Relaxed structures from a DFT study of these cases:
- a Si dangling bond (backed by two Ge and one O) with added SH near the interface of HfO2/SiO2 on Si0.75Ge0.25(001) strained to Si
- a Si dangling bond (backed by two Ge and one O) near the interface of HfO2/SiO2 on Si0.75Ge0.25(001) strained to Si

They can include metastable forms and reference structures, such as a clean host or a free molecule. Learned potentials proposed many of the starting structures, and made any amorphous part.

A periodic cell (Ge22H4Hf33O130SSi100), relaxed in r2SCAN:
290
Lattice="10.8885 0 0 0 10.8885 0 1.0626 -0.3853 38.1647" pbc="T T T"
O 2.848 2.754 0.074
O 8.28 8.137 0.126
Si 4.041 3.863 0.23
Si 9.454 9.263 0.211
Si 1.594 1.744 0.316
Si 1.9 6.98 0.332
Si 4.023 9.29 0.259
Si 7.203 6.957 0.399
Si 7.519 1.826 0.502
Si 9.159 3.579 0.508
Ge 2.834 0.034 1.5
Si 0.188 8.108 1.529
Si 8.493 0.044 1.638
Si 5.67 2.77 1.607
Ge 5.568 8.134 1.624
Si 3.036 5.47 1.661
Ge 0.071 2.728 1.775
Ge 8.297 5.383 1.75
Si 4.284 1.357 2.922
Si 1.512 9.504 2.95
Ge 1.541 4.179 3.024
Si 9.773 6.779 2.999
Ge 6.991 9.595 2.958
Si 6.902 4.08 3.14
Si 4.309 6.781 3.115
Si 9.753 1.273 3.179
Si 5.594 0.025 4.368
Ge 2.922 2.704 4.364
Si 8.334 2.699 4.429
Si 0.183 5.489 4.449
Si 2.894 8.187 4.368
Ge 8.366 8.152 4.363
Si 5.631 5.455 4.52
Si 0.252 10.822 4.463
Si 1.573 1.344 5.808
Si 6.961 1.35 5.751
Si 4.244 4.082 5.788
Si 9.717 4.079 5.79
Si 1.552 6.839 5.759
Si 7.016 6.816 5.834
Si 4.268 9.534 5.768
Si 9.727 9.505 5.773
Ge 8.344 -0.01 7.137
Ge 5.6 2.699 7.148
Si 2.951 0.024 7.172
Si 11.084 2.715 7.163
Ge 2.892 5.464 7.162
Si 8.391 5.458 7.177
Ge 11.052 8.132 7.172
Si 5.636 8.182 7.172
Si 9.721 1.356 8.531
Ge 6.983 4.104 8.546
Ge 1.553 9.55 8.546
Si 4.279 1.355 8.59
Si 1.529 4.09 8.551
Si 4.299 6.804 8.55
Si 9.708 6.784 8.603
Si 6.995 9.523 8.563
Si 5.677 0.014 9.937
Si 11.022 -0.012 9.915
Si 2.934 2.779 9.905
Si 5.617 5.454 9.949
Si 8.346 8.17 9.947
Ge 8.344 2.687 9.955
Si 11.08 5.433 9.954
Ge 2.945 8.159 9.961
Si 1.539 1.382 11.137
Si 9.688 4.099 11.291
Si 1.546 6.791 11.333
Si 6.971 6.815 11.294
Si 4.358 9.547 11.291
Si 6.987 1.329 11.402
Si 4.295 4.1 11.363
Si 9.681 9.53 11.358
Ge 2.944 0.092 12.514
Ge 11.043 2.645 12.553
Si 2.962 5.519 12.71
Ge 8.319 5.461 12.701
Si 11.082 8.167 12.688
Si 8.323 -0.037 12.805
Si 5.647 2.718 12.768
Ge 5.667 8.177 12.754
Ge 1.55 4.058 13.893
Si 1.631 9.582 13.884
Si 4.273 1.317 14.082
Si 9.755 1.305 14.074
Si 9.73 6.835 14.085
Si 6.97 4.087 14.171
Si 4.222 6.897 14.193
Ge 7.021 9.509 14.356
Si 2.629 2.489 15.239
Si 10.906 5.198 15.241
Si 0.533 0.163 15.309
Si 8.698 2.954 15.331
Si 3.244 8.756 15.362
Si 5.04 10.404 15.408
Si 5.825 5.745 15.456
Si 8.241 7.819 15.634
O 1.557 1.363 15.752
O 9.804 4.088 15.808
O 7.051 6.736 15.895
H 0.787 5.809 16.345
O 3.061 3.292 16.583
O 8.167 2.179 16.671
O 11.175 10.233 16.716
H 5.278 -0.052 16.816
O 2.461 8.637 16.834
O 5.099 5.402 16.877
O 8.889 8.061 17.129
Si 1.263 9.351 17.69
O 6.475 3.552 18.048
Si 2.59 3.367 18.129
Si 7.853 2.709 18.168
O 1.065 3.962 18.238
O 10.024 5.895 18.166
Si 5.308 4.647 18.282
Si 9.777 7.484 18.368
O 11.209 8.236 18.388
O 2.68 1.887 18.747
O 9.225 3.452 18.661
O 3.823 4.205 18.801
Si 10.5 4.476 18.814
O 1.948 10.253 18.847
O 7.435 1.499 19.13
O 5.941 5.574 19.451
Si 2.059 0.746 19.69
O 8.995 7.728 19.797
O 0.56 1.273 20.054
O 6.66 10.068 20.146
Si 7.524 0.544 20.417
O 10.728 4.726 20.384
O 9.121 0.256 20.599
O 2.921 0.562 21.04
Si 6.386 5.187 20.964
Si 10.382 1.03 21.219
O 7.831 4.53 21.233
Si 9.195 7.988 21.39
Hf 5.996 8.797 21.478
O 5.285 4.154 21.595
O 6.384 6.659 21.669
O 10.368 8.95 21.742
O 7.071 1.21 21.81
O 3.25 5.753 21.823
Hf 9.714 4.46 21.991
O 4.144 8.227 22.037
O 10.025 2.414 22.063
O 9.323 6.577 22.244
O 7.857 8.57 22.219
O 2.853 3.136 22.325
O 1.546 7.691 22.312
Si 3.889 4.361 22.351
O 11.034 0.276 22.5
Si 3.011 7.181 22.529
O 5.388 10.276 22.74
Hf 3.148 1.029 22.949
O 11.29 4.81 23.305
Hf 0.69 9.23 23.284
Hf 7.581 6.635 23.495
O 2.581 9.95 23.451
Hf 6.577 0.846 23.699
O 4.903 1.956 23.745
O 1.588 1.808 23.891
O 3.839 4.597 24.008
O 6.468 5.006 23.977
Hf 10.433 1.535 24.121
O 8.858 4.861 24.111
O 8.407 1.978 24.167
O 3.345 7.205 24.204
O 5.877 7.615 24.196
Hf 1.844 3.824 24.331
Hf 4.435 9.191 24.288
O 11.46 7.826 24.82
Hf 10.428 6.03 24.892
O 8.729 7.451 24.947
O 10.635 10.597 24.895
Hf 5.038 5.921 25.141
O 6.218 10.143 25.056
O 3.715 0.333 25.217
Hf 7.5 3.604 25.17
O 11 3.069 25.417
O 1.379 5.477 25.623
O 6.58 1.669 25.707
Hf 4.541 2.196 25.881
O 2.716 3.007 26.056
O 5.585 4.01 26.089
Hf 2.154 7.314 26.167
O 3.715 8.768 26.189
O 6.698 6.271 26.479
O 3.758 6.022 26.664
O 8.6 9.769 26.682
O 9.79 5.994 26.766
Hf 6.814 -0.249 26.922
Hf 8.297 7.586 26.943
Hf 10.52 10.414 26.949
O 1.456 0.771 27.007
O 1.282 9.117 27.027
O 7.996 3.758 27.061
Hf 3.02 10.47 27.064
O 9.925 1.448 27.19
Hf 0.942 2.712 27.316
O 4.691 0.886 27.512
O 6.495 8.812 27.724
Hf 6.51 4.916 28.049
O 1.941 6.899 28.227
O 9.976 7.948 28.174
O 7.267 1.13 28.352
O 10.392 3.913 28.355
Hf 8.877 2.495 28.53
O 2.244 3.793 28.474
O 4.906 3.666 28.613
Hf 3.381 5.474 28.648
O 8.025 6.173 28.703
Hf 9.959 5.856 28.906
O 5.226 6.387 29.006
O 2.778 9.71 29.024
O 10.623 10.333 29.034
Hf 0.837 8.512 29.136
Hf 5.598 1.878 29.364
O 0.935 1.866 29.499
O 7.301 3.47 29.556
Hf 5.767 8.326 29.559
O 5.409 10.478 29.82
O 3.733 1.501 30.057
O 11.069 6.943 30.271
O 9.288 1.888 30.424
Hf 2.366 2.971 30.352
O 2.91 5.118 30.535
O 7.387 8.209 30.533
Hf 10.906 0.495 30.737
Hf 3.606 10.352 30.682
O 9.539 4.678 30.877
O 0.934 9.365 31.044
O 4.408 8.469 31.065
O 5.85 2.512 31.394
Hf 7.931 3.253 31.544
O 1.954 0.856 31.758
O 1.057 3.694 31.793
Si 10.58 4.514 32.092
Si 7.714 8.407 32.103
O 3.5 3.384 32.225
O 7.068 4.935 32.216
Hf 11.169 7.878 32.302
O 9.886 0.094 32.424
O 2.396 7.222 32.428
O 9.177 7.847 32.364
O 7.465 9.954 32.482
Hf 2.515 5.192 32.609
Si 4.833 2.61 32.669
O 7.808 1.71 32.767
O 11.238 5.82 32.765
O 6.504 7.59 32.916
O 3.22 9.843 32.875
Si 8.415 0.255 33.072
Si 2.754 0.483 33.147
O 4.268 1.127 33.051
O 4.72 5.948 33.103
O 9.758 3.599 33.19
Si 6.372 5.938 33.24
Hf 4.052 7.953 33.153
O 5.436 3.342 33.999
O 11.195 8.72 34.1
O 1.925 0.791 34.461
O 2.417 5.17 34.572
O 8.286 0.097 34.697
O 7.185 5.823 34.651
Si 9.984 3.458 34.851
O 3.381 7.576 34.993
O 11.505 2.898 35.198
O 8.777 2.551 35.381
O 9.659 4.939 35.39
O 9.236 7.481 35.399
O 3.49 2.547 35.481
Si 5.115 2.824 35.529
Si 10.742 8.132 35.525
Si 1.952 1.978 35.576
Si 8.486 6.059 35.604
Si 2.403 6.41 35.608
Si 7.823 1.272 35.703
O 6.209 1.606 35.663
O 11.788 6.952 35.884
H 5.096 10.177 36.138
S 6.07 9.365 36.586
O 5.429 3.811 36.792
O 10.81 9.196 36.784
O 1.846 1.282 37.036
O 2.787 5.809 37.077
O 7.882 5.943 37.108
O 8.192 0.836 37.199
H 10.701 3.628 37.347
O 3.883 7.872 38.072

A periodic cell (Ge22H4Hf33O130SSi100), relaxed in r2SCAN:
290
Lattice="10.8885 0 0 0 10.8885 0 1.0626 -0.3853 38.1647" pbc="T T T"
O 2.846 2.763 0.072
O 8.278 8.142 0.122
Si 4.042 3.868 0.224
Si 4.037 9.279 0.225
Si 9.46 9.259 0.209
Si 1.6 1.741 0.307
Si 1.906 6.98 0.325
Si 7.202 6.958 0.394
Si 7.512 1.812 0.487
Si 9.156 3.569 0.491
Ge 2.848 0.031 1.476
Si 0.195 8.106 1.523
Si 8.497 0.042 1.634
Si 5.672 2.769 1.599
Ge 5.57 8.136 1.623
Ge 8.3 5.378 1.737
Si 3.042 5.473 1.657
Ge 0.071 2.725 1.762
Si 4.286 1.353 2.911
Si 1.524 9.505 2.937
Ge 1.541 4.178 3.012
Si 9.778 6.773 2.989
Ge 6.994 9.594 2.955
Si 6.907 4.078 3.131
Si 4.311 6.783 3.115
Si 9.756 1.276 3.172
Si 5.597 0.026 4.361
Ge 2.924 2.703 4.352
Si 8.337 2.699 4.424
Si 0.188 5.487 4.441
Ge 8.372 8.148 4.354
Si 2.896 8.189 4.363
Si 5.636 5.452 4.512
Si 0.258 10.821 4.451
Si 6.965 1.349 5.744
Si 1.577 1.344 5.799
Si 4.247 4.08 5.779
Si 9.72 4.078 5.783
Si 1.556 6.838 5.752
Si 7.02 6.814 5.827
Si 4.272 9.535 5.762
Si 9.734 9.504 5.763
Ge 8.35 -0.011 7.128
Ge 5.603 2.698 7.141
Si 2.954 0.025 7.164
Si 0.2 2.714 7.155
Ge 2.897 5.463 7.154
Si 8.395 5.458 7.17
Ge 11.056 8.132 7.166
Si 5.64 8.182 7.165
Si 9.725 1.355 8.523
Si 1.533 4.089 8.544
Ge 6.986 4.104 8.539
Si 4.303 6.804 8.543
Ge 1.557 9.55 8.539
Si 4.282 1.355 8.584
Si 9.712 6.785 8.597
Si 7 9.522 8.555
Si 5.682 0.014 9.93
Si 11.026 -0.012 9.908
Ge 8.348 2.686 9.947
Si 2.938 2.779 9.898
Si 11.085 5.433 9.946
Si 5.621 5.455 9.942
Si 8.35 8.17 9.941
Ge 2.95 8.159 9.953
Si 1.543 1.382 11.131
Si 9.692 4.099 11.284
Si 1.55 6.791 11.326
Si 6.975 6.815 11.287
Si 4.363 9.547 11.284
Si 6.991 1.329 11.395
Si 4.299 4.1 11.356
Si 9.685 9.53 11.351
Ge 2.949 0.093 12.507
Ge 11.047 2.645 12.546
Si 2.967 5.52 12.704
Ge 8.324 5.461 12.694
Ge 5.672 8.177 12.748
Si 11.086 8.167 12.681
Si 8.327 -0.037 12.798
Si 5.652 2.718 12.761
Ge 1.554 4.058 13.886
Si 1.635 9.582 13.877
Si 4.277 1.317 14.076
Si 9.758 1.306 14.068
Si 9.734 6.835 14.078
Si 6.974 4.088 14.164
Si 4.226 6.898 14.187
Ge 7.025 9.509 14.35
Si 2.633 2.49 15.234
Si 10.91 5.199 15.234
Si 0.537 0.164 15.303
Si 8.702 2.955 15.325
Si 3.248 8.757 15.356
Si 5.045 10.404 15.401
Si 5.83 5.746 15.45
Si 8.246 7.82 15.628
O 1.561 1.363 15.745
O 9.808 4.089 15.801
O 7.056 6.736 15.889
H 0.791 5.81 16.338
O 3.064 3.292 16.578
O 8.17 2.181 16.665
O 11.179 10.234 16.71
H 5.283 -0.052 16.809
O 2.466 8.639 16.828
O 5.105 5.402 16.872
O 8.893 8.062 17.123
Si 1.267 9.353 17.684
O 6.478 3.552 18.045
Si 2.594 3.369 18.123
Si 7.858 2.711 18.163
O 1.069 3.965 18.233
O 10.029 5.897 18.161
Si 5.312 4.648 18.278
Si 9.781 7.486 18.364
O 11.213 8.238 18.383
O 2.684 1.89 18.743
O 9.229 3.455 18.655
O 3.827 4.208 18.795
Si 10.504 4.479 18.81
O 1.953 10.256 18.841
O 7.442 1.499 19.125
O 5.946 5.576 19.447
Si 2.062 0.748 19.686
O 9.001 7.731 19.793
O 0.562 1.274 20.049
O 6.664 10.071 20.143
Si 7.528 0.547 20.414
O 10.731 4.727 20.38
O 9.124 0.258 20.599
O 2.924 0.564 21.035
Si 6.39 5.19 20.96
Si 10.387 1.032 21.216
O 7.835 4.532 21.229
Si 9.2 7.99 21.386
Hf 6 8.8 21.475
O 5.289 4.157 21.592
O 6.388 6.661 21.665
O 10.372 8.952 21.739
O 7.073 1.214 21.805
O 3.254 5.756 21.819
Hf 9.719 4.463 21.988
O 4.148 8.23 22.033
O 10.03 2.417 22.059
O 9.327 6.58 22.239
O 7.861 8.572 22.215
O 2.857 3.139 22.321
Si 3.893 4.364 22.348
O 1.551 7.694 22.309
O 11.039 0.279 22.497
Si 3.016 7.184 22.525
O 5.393 10.278 22.737
Hf 3.151 1.032 22.945
O 11.295 4.813 23.301
Hf 0.695 9.233 23.281
O 2.586 9.953 23.448
Hf 7.585 6.638 23.491
Hf 6.581 0.849 23.695
O 4.906 1.958 23.741
O 1.593 1.812 23.888
O 3.843 4.6 24.005
O 6.473 5.009 23.975
Hf 10.437 1.539 24.118
O 8.862 4.864 24.108
O 8.411 1.981 24.164
O 3.35 7.208 24.201
O 5.882 7.618 24.192
Hf 1.848 3.827 24.328
Hf 4.44 9.195 24.286
O 11.464 7.83 24.817
Hf 10.432 6.033 24.889
O 8.733 7.454 24.944
O 10.64 10.601 24.893
Hf 5.042 5.924 25.138
O 6.222 10.147 25.053
O 3.718 0.336 25.214
Hf 7.504 3.607 25.168
O 11.004 3.073 25.414
O 1.383 5.481 25.62
O 6.584 1.673 25.703
Hf 4.545 2.199 25.876
O 2.72 3.011 26.053
O 5.589 4.013 26.087
Hf 2.158 7.318 26.164
O 3.719 8.772 26.187
O 6.702 6.275 26.478
O 3.762 6.026 26.661
O 8.605 9.772 26.679
O 9.795 5.998 26.764
Hf 6.819 -0.246 26.919
Hf 8.301 7.59 26.941
Hf 10.525 10.419 26.947
O 1.461 0.776 27.007
O 1.286 9.122 27.024
O 8 3.761 27.059
Hf 3.025 10.474 27.062
O 9.929 1.453 27.188
Hf 0.946 2.716 27.313
O 4.696 0.891 27.508
O 6.499 8.817 27.722
Hf 6.515 4.92 28.048
O 1.943 6.903 28.222
O 9.98 7.952 28.172
O 7.271 1.135 28.348
O 10.396 3.917 28.353
Hf 8.882 2.499 28.529
O 2.249 3.795 28.47
O 4.91 3.672 28.614
Hf 3.385 5.478 28.644
O 8.03 6.177 28.701
Hf 9.964 5.861 28.904
O 5.229 6.393 29.004
O 2.784 9.713 29.023
O 10.628 10.337 29.032
Hf 0.842 8.516 29.133
Hf 5.603 1.881 29.36
O 0.936 1.872 29.498
O 7.307 3.475 29.555
Hf 5.77 8.331 29.558
O 5.413 10.485 29.817
O 3.736 1.507 30.052
Hf 2.368 2.976 30.35
O 11.074 6.948 30.27
O 9.288 1.89 30.424
O 2.906 5.128 30.53
O 7.391 8.213 30.529
Hf 10.911 0.498 30.736
Hf 3.61 10.358 30.682
O 9.545 4.679 30.88
O 0.938 9.369 31.042
O 4.417 8.477 31.069
O 5.86 2.51 31.391
Hf 7.937 3.256 31.542
O 1.958 0.862 31.754
O 1.064 3.697 31.796
Si 10.588 4.516 32.095
Si 7.72 8.412 32.099
O 3.512 3.394 32.212
O 7.071 4.939 32.211
Hf 11.175 7.882 32.3
O 9.891 0.1 32.426
O 2.405 7.232 32.434
O 9.183 7.854 32.36
O 7.472 9.96 32.475
Hf 2.526 5.201 32.605
Si 4.839 2.614 32.663
O 7.817 1.719 32.778
O 11.246 5.825 32.763
O 6.512 7.595 32.914
O 3.217 9.848 32.87
O 4.269 1.133 33.041
Si 8.419 0.259 33.07
Si 2.757 0.489 33.145
O 4.725 5.958 33.099
O 9.765 3.6 33.194
Si 6.377 5.944 33.236
Hf 4.06 7.968 33.16
O 5.437 3.348 33.993
O 11.198 8.724 34.098
O 1.922 0.8 34.453
O 2.423 5.172 34.567
O 7.19 5.823 34.646
O 8.284 0.096 34.697
Si 9.998 3.464 34.854
O 3.393 7.574 35.001
O 11.519 2.91 35.197
O 8.807 2.544 35.407
O 9.662 4.944 35.387
O 9.239 7.485 35.398
O 3.494 2.554 35.475
Si 5.116 2.83 35.523
Si 10.747 8.133 35.522
Si 1.96 1.981 35.572
Si 8.488 6.062 35.602
Si 2.409 6.409 35.606
Si 7.824 1.283 35.692
O 6.222 1.625 35.657
O 11.794 6.955 35.881
S 5.906 9.214 36.43
O 5.427 3.818 36.787
O 10.81 9.197 36.782
H 7.055 9.773 36.851
O 1.849 1.285 37.03
O 2.786 5.803 37.075
O 7.89 5.935 37.106
O 8.153 0.79 37.192
H 10.704 3.624 37.335
O 3.887 7.869 38.049

A periodic cell (Ge22H4Hf33O130SSi100), relaxed in HSE06:
290
Lattice="10.8885 0 0 0 10.8885 0 1.0626 -0.3853 38.1647" pbc="T T T"
O 2.846 2.753 0.104
Si 4.039 3.857 0.244
O 8.281 8.14 0.155
Si 9.462 9.254 0.229
Si 1.601 1.732 0.327
Si 1.906 6.984 0.338
Si 4.028 9.286 0.256
Si 7.201 6.96 0.412
Si 7.506 1.808 0.512
Si 9.144 3.56 0.518
Ge 2.842 0.03 1.509
Si 0.195 8.102 1.542
Si 8.496 0.037 1.65
Si 5.668 2.764 1.622
Ge 5.565 8.135 1.641
Si 3.039 5.471 1.666
Ge 0.065 2.719 1.777
Ge 8.293 5.375 1.757
Si 4.285 1.351 2.934
Ge 1.537 4.178 3.022
Si 9.777 6.769 3.003
Si 1.518 9.5 2.958
Ge 6.991 9.593 2.97
Si 6.901 4.074 3.149
Si 4.307 6.776 3.129
Si 9.753 1.269 3.187
Si 5.595 0.023 4.376
Ge 2.919 2.703 4.363
Si 8.334 2.696 4.433
Ge 8.37 8.144 4.364
Si 2.894 8.185 4.375
Si 5.632 5.449 4.526
Si 0.183 5.483 4.453
Si 0.254 10.817 4.466
Si 1.573 1.342 5.809
Si 6.962 1.348 5.752
Si 4.242 4.078 5.789
Si 9.717 4.075 5.791
Si 1.552 6.836 5.758
Si 7.017 6.811 5.837
Si 4.269 9.531 5.772
Si 9.729 9.501 5.772
Ge 8.346 -0.013 7.134
Ge 5.599 2.696 7.146
Si 2.952 0.024 7.169
Si 11.085 2.712 7.161
Ge 2.892 5.463 7.161
Si 8.393 5.455 7.175
Ge 11.053 8.129 7.172
Si 5.638 8.18 7.171
Si 9.723 1.354 8.526
Si 1.528 4.087 8.547
Ge 6.983 4.102 8.542
Si 4.301 6.803 8.545
Ge 1.554 9.55 8.542
Si 4.278 1.353 8.588
Si 9.708 6.781 8.601
Si 6.996 9.52 8.559
Si 5.68 0.013 9.93
Si 11.022 -0.013 9.908
Ge 8.346 2.684 9.949
Si 2.935 2.78 9.898
Si 11.083 5.431 9.947
Si 5.617 5.454 9.941
Si 8.347 8.169 9.939
Ge 2.948 8.159 9.955
Si 1.538 1.381 11.124
Si 9.69 4.1 11.281
Si 1.548 6.791 11.325
Si 6.97 6.816 11.279
Si 4.363 9.547 11.284
Si 9.682 9.53 11.347
Si 6.987 1.327 11.395
Si 4.295 4.1 11.353
Ge 2.947 0.095 12.5
Ge 11.043 2.643 12.54
Si 2.969 5.525 12.697
Ge 8.319 5.464 12.684
Ge 5.672 8.176 12.744
Si 11.082 8.167 12.673
Si 8.325 -0.039 12.792
Si 5.646 2.719 12.755
Ge 1.553 4.061 13.873
Si 1.633 9.581 13.865
Si 4.274 1.319 14.068
Si 9.754 1.303 14.06
Si 6.969 4.091 14.149
Si 9.728 6.839 14.068
Si 4.228 6.899 14.183
Ge 7.025 9.507 14.342
Si 2.629 2.492 15.223
Si 10.9 5.197 15.215
Si 0.537 0.165 15.287
Si 8.693 2.955 15.309
Si 3.248 8.76 15.34
Si 5.835 5.747 15.443
Si 5.043 10.403 15.384
Si 8.245 7.821 15.624
O 1.556 1.366 15.718
O 9.796 4.09 15.77
O 7.058 6.737 15.875
H 0.769 5.801 16.329
O 3.049 3.289 16.571
O 8.159 2.193 16.652
O 11.188 10.241 16.696
H 5.279 -0.059 16.793
O 2.473 8.652 16.814
O 5.121 5.394 16.865
O 8.895 8.061 17.117
Si 1.276 9.364 17.669
Si 2.585 3.377 18.115
O 6.471 3.541 18.055
Si 7.859 2.715 18.152
O 1.068 3.981 18.231
O 10.041 5.912 18.165
Si 5.313 4.643 18.273
Si 9.79 7.499 18.357
O 11.219 8.252 18.364
O 9.224 3.473 18.629
O 2.665 1.903 18.742
O 3.824 4.21 18.777
Si 10.501 4.488 18.804
O 1.958 10.266 18.826
O 7.467 1.499 19.116
O 5.941 5.567 19.446
Si 2.055 0.754 19.677
O 9.021 7.75 19.789
O 11.44 1.259 20.047
O 6.659 10.081 20.134
Si 7.526 0.552 20.409
O 10.713 4.716 20.376
O 9.117 0.257 20.613
O 2.917 0.58 21.025
Si 6.378 5.193 20.962
Si 10.382 1.03 21.218
O 7.818 4.539 21.244
Si 9.198 7.99 21.385
Hf 5.995 8.802 21.459
O 5.273 4.171 21.597
O 6.373 6.665 21.66
O 7.062 1.218 21.795
O 3.243 5.771 21.832
O 10.358 8.949 21.775
Hf 9.707 4.465 21.989
O 4.15 8.239 22.037
O 10.029 2.415 22.059
O 9.315 6.577 22.23
O 7.851 8.562 22.199
O 2.851 3.158 22.332
O 1.556 7.716 22.315
Si 3.883 4.381 22.357
O 11.037 0.283 22.499
Si 3.016 7.201 22.533
O 5.414 10.265 22.74
Hf 3.133 1.046 22.933
O 11.273 4.811 23.31
Hf 0.698 9.245 23.292
O 2.595 9.97 23.446
Hf 7.575 6.643 23.486
Hf 6.577 0.856 23.686
O 4.888 1.944 23.734
O 1.583 1.829 23.879
O 3.838 4.613 24.01
O 6.467 5.019 23.988
Hf 10.435 1.553 24.114
O 8.851 4.874 24.107
O 8.404 1.993 24.164
O 3.349 7.224 24.206
O 5.878 7.618 24.204
Hf 1.841 3.84 24.336
Hf 4.443 9.205 24.291
O 11.459 7.84 24.823
Hf 10.422 6.043 24.889
O 8.725 7.449 24.943
O 10.642 10.622 24.899
O 6.219 10.165 25.059
O 3.712 0.34 25.231
Hf 7.495 3.617 25.177
Hf 5.04 5.928 25.151
O 11.005 3.073 25.421
O 1.374 5.495 25.613
O 6.572 1.688 25.687
Hf 4.536 2.197 25.867
O 2.713 3.017 26.051
O 5.582 4.018 26.095
Hf 2.154 7.327 26.171
O 3.708 8.783 26.188
O 6.697 6.28 26.491
O 3.753 6.039 26.668
O 8.609 9.778 26.683
O 9.789 6.01 26.766
Hf 6.825 -0.236 26.921
Hf 8.302 7.591 26.944
O 1.462 0.782 27.023
O 1.284 9.132 27.035
Hf 10.529 10.436 26.953
O 7.986 3.766 27.07
Hf 3.023 10.479 27.076
O 9.934 1.465 27.206
Hf 0.942 2.721 27.322
O 4.695 0.909 27.51
O 6.509 8.834 27.733
Hf 6.514 4.932 28.061
O 1.939 6.909 28.225
O 9.98 7.947 28.179
O 7.264 1.151 28.344
O 10.391 3.926 28.359
Hf 8.877 2.511 28.538
O 2.249 3.798 28.478
O 4.913 3.694 28.638
Hf 3.383 5.484 28.651
O 8.031 6.186 28.706
Hf 9.964 5.872 28.906
O 5.221 6.412 29.009
O 2.783 9.718 29.038
O 10.629 10.339 29.033
Hf 0.838 8.522 29.139
Hf 5.6 1.892 29.366
O 0.933 1.881 29.518
O 7.305 3.479 29.569
Hf 5.775 8.347 29.568
O 5.408 10.493 29.813
O 3.738 1.516 30.061
O 11.07 6.954 30.274
O 9.277 1.886 30.426
Hf 2.368 2.985 30.359
O 2.896 5.128 30.533
O 7.391 8.235 30.545
Hf 10.904 0.501 30.741
Hf 3.614 10.371 30.692
O 9.553 4.665 30.909
O 0.919 9.372 31.046
O 4.429 8.498 31.083
O 5.866 2.506 31.406
Hf 7.938 3.258 31.555
O 1.958 0.857 31.761
O 1.077 3.702 31.815
Si 10.599 4.512 32.118
Si 7.729 8.424 32.11
O 3.525 3.408 32.211
O 7.077 4.938 32.237
Hf 11.177 7.883 32.309
O 9.896 0.113 32.435
O 2.415 7.237 32.44
O 9.189 7.865 32.363
O 7.484 9.968 32.497
Hf 2.534 5.209 32.612
Si 4.839 2.618 32.672
O 7.832 1.727 32.794
O 11.259 5.828 32.764
O 6.528 7.601 32.924
O 3.223 9.856 32.876
O 4.26 1.141 33.042
Si 8.43 0.268 33.086
O 4.742 5.975 33.114
Si 2.755 0.492 33.153
O 9.794 3.604 33.228
Hf 4.067 7.975 33.167
Si 6.391 5.954 33.252
O 5.427 3.341 34.009
O 11.193 8.718 34.112
O 1.924 0.806 34.461
O 2.435 5.19 34.574
O 8.296 0.104 34.711
O 7.203 5.836 34.661
Si 10.017 3.464 34.885
O 3.404 7.587 35.008
O 11.534 2.91 35.236
O 8.83 2.539 35.428
O 9.664 4.938 35.419
O 9.254 7.477 35.421
O 3.502 2.538 35.498
Si 5.121 2.819 35.538
Si 10.756 8.132 35.539
Si 1.969 1.971 35.594
Si 8.496 6.062 35.624
Si 2.424 6.423 35.613
Si 7.839 1.288 35.708
O 6.239 1.63 35.662
O 11.812 6.965 35.892
S 5.884 9.249 36.471
O 5.427 3.797 36.81
O 10.814 9.187 36.804
H 7.021 9.819 36.901
O 1.864 1.266 37.046
O 2.799 5.82 37.083
O 7.891 5.944 37.123
O 8.152 0.801 37.211
H 10.685 3.61 37.359
O 3.879 7.88 38.081
